Computed properties of YAu3P (P4mm)

YAu3P was modelled from YPt3P (P4mm; itself a constructed crystal) by replacing Pt by Au.

How was it computed?
We optimised the atoms and lattice with plane-wave r2SCAN in our DFT code, keeping the symmetry. For comparison we relaxed it with PBEsol (our DFT code).

Computing times, on virtual CPUs of a shared AMD EPYC server
Method | k-points | One run
r2SCAN (our DFT code) | 9×9×6 | 48 s on 1 CPU
PBEsol (our DFT code) | 9×9×6 | 36 s on 1 CPU
mBEEF (VASP) | 9×9×6 | not given
rSCAN (VASP) | 9×9×6 | not given
HSE06 (our DFT code) | 7×7×5 | 89 s on 2 CPUs
One run is the wall time to compute the 5-atom cell from scratch, at fixed geometry with those k-points, plus any analysis of its bands, orbitals and charges, which differs between methods.

A machine-learned potential finds that this structure, once disturbed, distorts and gains at least 66 meV per atom. The formation energy's elemental references include orthorhombic P. The plasma energy is the unscreened one, from the bands' slopes on the Fermi surface, which was sampled on a fine grid of its own, and not on the k-mesh. It is not the plasmon's energy, which is shifted by transitions between bands. Among metals that have been measured, Drude fits to optical data mostly come within 10% of such values for simple and noble metals. They are up to about 40% lower for transition metals and their compounds, and lower still for strongly correlated ones. The mean over directions is a root mean square. Spin-orbit coupling can matter with Au: in tests on metals with 5d elements, it lowered the plasma energy by 5% typically and 17% at most. The product ρλ of resistivity and mean free path follows from the Fermi surface alone, which was sampled on a fine grid of its own, and not on the k-mesh. It assumes one mean free path λ for all electrons, and gives neither ρ nor λ by itself. The smaller it is, the less resistivity a thin film's or wire's surfaces add. As a guide to real films it is rough: among metals that have been measured, fits to resistivity against thickness match it for some, and are larger for most, at times tenfold. The mean over directions is a harmonic one. Spin-orbit coupling can matter with Au: in tests on W and Pt, it raised ρλ by 10 to 25%.

Where are the atoms?
Tetragonal, P4mm (No. 99), with a = 4.028 Å, c = 6.027 Å
P 1b (1/2, 1/2, 0.792)
Y 1a (0, 0, 0.944)
Au 1b (1/2, 1/2, 0.185), 2c (0, 1/2, 0.507)

What is known of its stability?
At 0 K, PBEsol finds no imaginary vibration at the zone centre, though the machine-learned potential PET-OMat-S finds it unstable, with imaginary vibration in a supercell of 40 atoms (down to 30i cm⁻¹).

What does the calculation predict?
Property | Method and value
Formation energy (eV/atom) | r2SCAN gives −0.561, PBEsol gives −0.550
Volume per atom (Å³) | r2SCAN gives 19.56, PBEsol gives 18.92
Drude plasma energy (mean over directions), in eV | r2SCAN gives 4.63, PBEsol gives 4.48
Resistivity times mean free path, ρλ (mean over directions), in 10⁻¹⁶ Ω m² | r2SCAN gives 18.7, PBEsol gives 18.1

It has no band gap in r2SCAN. It has none in HSE06 either.